Relaxed surfaces of Ta2Ga2N (P63/mmc)

Miller indices refer to the conventional cell with roughly a = 3.1 Å, c = 18.6 Å. A slab's termination, or an adsorbate's site, needn't be the most stable one. Unless it was free, the lattice is the bulk crystal's, which may come from another functional.

A (0001) slab (8 Ga, 4 N and 8 Ta atoms), relaxed in r2SCAN:
20
Lattice="2.9749 0 0 0 5.1527 0 0 0 31.6025" pbc="T T F"
Ga 2.815 0.463 7.365
Ga 2.817 3.145 7.37
Ta 1.329 4.407 9.588
Ta 2.817 1.822 9.71
N 2.816 0.078 11.001
N 1.328 2.694 11.022
Ta 1.328 0.954 12.396
Ta 2.815 3.538 12.397
Ga 2.815 1.813 14.584
Ga 1.327 4.398 14.585
Ga 2.809 1.813 17.038
Ga 1.322 4.398 17.037
Ta 1.32 0.955 19.225
Ta 2.807 3.538 19.225
N 2.807 0.079 20.621
N 1.32 2.695 20.599
Ta 2.807 1.823 21.913
Ta 1.32 4.408 22.035
Ga 2.809 0.464 24.257
Ga 2.806 3.146 24.253

A (0001) slab with H added as an adsorbate (32 Ga, 1 H, 16 N and 32 Ta atoms), relaxed in r2SCAN with the first 40 atoms held:
81
Lattice="5.9499 5.1527 0 -5.9499 5.1527 0 0 0 31.6025" pbc="T T F"
Ga -0.16 0.463 6.115
Ga -3.133 3.145 6.12
Ga -0.158 3.145 6.12
Ga 2.817 3.145 6.12
Ga -3.135 5.616 6.115
Ga -0.16 5.616 6.115
Ga 2.815 5.616 6.115
Ga -0.158 8.297 6.12
Ta -4.621 4.407 8.338
Ta -1.646 4.407 8.338
Ta 1.329 4.407 8.338
Ta 4.304 4.407 8.338
Ta -0.158 1.822 8.46
Ta -3.133 6.975 8.46
Ta -0.158 6.975 8.46
Ta 2.817 6.975 8.46
N -1.646 2.694 9.772
N 1.328 2.694 9.772
N -3.134 5.231 9.751
N -0.159 5.231 9.751
N 2.816 5.231 9.751
N 5.791 5.231 9.751
N -1.646 7.847 9.772
N 1.328 7.847 9.772
Ta -3.134 3.538 11.147
Ta -0.16 3.538 11.147
Ta 2.815 3.538 11.147
Ta -4.622 6.107 11.146
Ta -1.647 6.107 11.146
Ta 1.328 6.107 11.146
Ta 4.303 6.107 11.146
Ta -0.16 8.69 11.147
Ga -0.16 1.813 13.334
Ga -4.623 4.398 13.335
Ga -1.648 4.398 13.335
Ga 1.327 4.398 13.335
Ga 4.302 4.398 13.335
Ga -3.135 6.966 13.334
Ga -0.16 6.966 13.334
Ga 2.815 6.966 13.334
Ga -0.142 1.83 15.789
Ga -4.614 4.413 15.79
Ga -1.633 4.414 15.79
Ga 1.342 4.411 15.785
Ga 4.313 4.412 15.785
Ga -3.122 6.965 15.787
Ga -0.155 6.982 15.789
Ga 2.826 6.989 15.789
Ta 2.828 3.547 17.964
Ta -3.122 3.565 17.98
Ta -0.146 3.56 17.979
Ta -4.604 6.124 17.984
Ta -1.639 6.123 17.987
Ta 1.332 6.13 17.971
Ta 4.323 6.13 17.971
Ta -0.15 8.712 17.979
N -1.621 2.734 19.344
N 2.825 5.223 19.33
N 1.327 7.882 19.345
N 1.353 2.712 19.351
N -3.122 5.258 19.404
N -0.155 5.252 19.383
N 5.821 5.253 19.376
N -1.645 7.863 19.355
Ta 2.83 6.961 20.557
Ta -0.133 1.861 20.662
Ta -3.123 7.015 20.721
Ta -0.157 7.01 20.67
Ta -4.604 4.43 20.831
Ta -1.637 4.436 20.828
Ta 1.334 4.429 20.775
Ta 4.329 4.44 20.759
Ga -3.103 3.065 22.88
Ga 2.772 5.678 22.939
Ga -0.261 0.499 22.994
Ga -0.346 3.172 23.021
Ga 2.967 3.249 22.96
Ga -0.002 5.638 23.003
Ga 0.024 8.333 23.033
Ga -3.159 5.715 23.056
H -3.134 5.496 24.584

A (0001) slab with H added as an adsorbate (32 Ga, 1 H, 16 N and 32 Ta atoms), relaxed in r2SCAN with the first 40 atoms held:
81
Lattice="5.9499 5.1527 0 -5.9499 5.1527 0 0 0 31.6025" pbc="T T F"
Ga -0.16 0.463 6.115
Ga -3.133 3.145 6.12
Ga -0.158 3.145 6.12
Ga 2.817 3.145 6.12
Ga -3.135 5.616 6.115
Ga -0.16 5.616 6.115
Ga 2.815 5.616 6.115
Ga -0.158 8.297 6.12
Ta -4.621 4.407 8.338
Ta -1.646 4.407 8.338
Ta 1.329 4.407 8.338
Ta 4.304 4.407 8.338
Ta -0.158 1.822 8.46
Ta -3.133 6.975 8.46
Ta -0.158 6.975 8.46
Ta 2.817 6.975 8.46
N -1.646 2.694 9.772
N 1.328 2.694 9.772
N -3.134 5.231 9.751
N -0.159 5.231 9.751
N 2.816 5.231 9.751
N 5.791 5.231 9.751
N -1.646 7.847 9.772
N 1.328 7.847 9.772
Ta -3.134 3.538 11.147
Ta -0.16 3.538 11.147
Ta 2.815 3.538 11.147
Ta -4.622 6.107 11.146
Ta -1.647 6.107 11.146
Ta 1.328 6.107 11.146
Ta 4.303 6.107 11.146
Ta -0.16 8.69 11.147
Ga -0.16 1.813 13.334
Ga -4.623 4.398 13.335
Ga -1.648 4.398 13.335
Ga 1.327 4.398 13.335
Ga 4.302 4.398 13.335
Ga -3.135 6.966 13.334
Ga -0.16 6.966 13.334
Ga 2.815 6.966 13.334
Ga -0.162 1.808 15.789
Ga -4.61 4.387 15.788
Ga -1.657 4.384 15.787
Ga 1.314 4.396 15.788
Ga 4.312 4.392 15.787
Ga 2.814 6.949 15.795
Ga -3.134 6.965 15.784
Ga -0.158 6.959 15.789
Ta -3.135 3.524 17.988
Ta -0.168 3.534 17.981
Ta 2.813 3.541 17.966
Ta -4.62 6.103 17.971
Ta -1.645 6.1 17.969
Ta 1.323 6.1 17.986
Ta 4.306 6.097 17.982
Ta -0.147 8.686 17.978
N 1.298 2.708 19.333
N -1.619 7.846 19.316
N -1.655 2.683 19.375
N -3.136 5.207 19.365
N -0.182 5.22 19.388
N 2.815 5.245 19.381
N 5.813 5.227 19.378
N 1.336 7.844 19.377
Ta -3.136 6.994 20.538
Ta -0.163 1.819 20.674
Ta -0.153 6.963 20.674
Ta 2.81 6.969 20.735
Ta -4.612 4.408 20.841
Ta -1.673 4.398 20.838
Ta 1.319 4.415 20.786
Ta 4.32 4.392 20.752
Ga 2.72 3.119 22.916
Ga -3.146 5.747 22.881
Ga -0.049 0.454 23.037
Ga -0.037 3.161 23.017
Ga 3.071 5.541 22.988
Ga -0.434 5.615 23.044
Ga -0.239 8.277 23.005
Ga -3.15 3.061 23.058
H -3.18 3.336 24.577

A (0001) slab (32 Ga, 16 N and 32 Ta atoms), relaxed in r2SCAN with the first 40 atoms held:
80
Lattice="5.9499 5.1527 0 -5.9499 5.1527 0 0 0 31.6025" pbc="T T F"
Ga -0.16 0.463 6.115
Ga -3.133 3.145 6.12
Ga -0.158 3.145 6.12
Ga 2.817 3.145 6.12
Ga -3.135 5.616 6.115
Ga -0.16 5.616 6.115
Ga 2.815 5.616 6.115
Ga -0.158 8.297 6.12
Ta -4.621 4.407 8.338
Ta -1.646 4.407 8.338
Ta 1.329 4.407 8.338
Ta 4.304 4.407 8.338
Ta -0.158 1.822 8.46
Ta -3.133 6.975 8.46
Ta -0.158 6.975 8.46
Ta 2.817 6.975 8.46
N -1.646 2.694 9.772
N 1.328 2.694 9.772
N -3.134 5.231 9.751
N -0.159 5.231 9.751
N 2.816 5.231 9.751
N 5.791 5.231 9.751
N -1.646 7.847 9.772
N 1.328 7.847 9.772
Ta -3.134 3.538 11.147
Ta -0.16 3.538 11.147
Ta 2.815 3.538 11.147
Ta -4.622 6.107 11.146
Ta -1.647 6.107 11.146
Ta 1.328 6.107 11.146
Ta 4.303 6.107 11.146
Ta -0.16 8.69 11.147
Ga -0.16 1.813 13.334
Ga -4.623 4.398 13.335
Ga -1.648 4.398 13.335
Ga 1.327 4.398 13.335
Ga 4.302 4.398 13.335
Ga -3.135 6.966 13.334
Ga -0.16 6.966 13.334
Ga 2.815 6.966 13.334
Ga -0.159 1.81 15.788
Ga -4.622 4.395 15.788
Ga -1.649 4.394 15.787
Ga 1.326 4.397 15.787
Ga 4.302 4.395 15.787
Ga -3.136 6.963 15.788
Ga -0.162 6.964 15.788
Ga 2.815 6.963 15.787
Ta -3.136 3.539 17.975
Ta -0.16 3.539 17.978
Ta 2.813 3.54 17.974
Ta -4.622 6.111 17.98
Ta -1.648 6.11 17.976
Ta 1.327 6.111 17.977
Ta 4.302 6.111 17.975
Ta -0.16 8.693 17.978
N -1.646 7.849 19.348
N -1.644 2.695 19.351
N 1.325 2.701 19.357
N -3.135 5.233 19.372
N -0.162 5.236 19.375
N 2.816 5.233 19.37
N 5.789 5.238 19.376
N 1.324 7.858 19.353
Ta -0.16 1.829 20.679
Ta -3.133 6.979 20.659
Ta -0.157 6.984 20.672
Ta 2.81 6.98 20.653
Ta -4.624 4.419 20.794
Ta -1.646 4.408 20.786
Ta 1.325 4.415 20.789
Ta 4.302 4.408 20.784
Ga -0.206 0.458 23.027
Ga -3.144 3.14 22.996
Ga -0.108 3.161 23.019
Ga 2.77 3.157 22.993
Ga -3.104 5.617 23.001
Ga -0.231 5.623 23.023
Ga 2.893 5.631 23.004
Ga -0.148 8.301 23.019
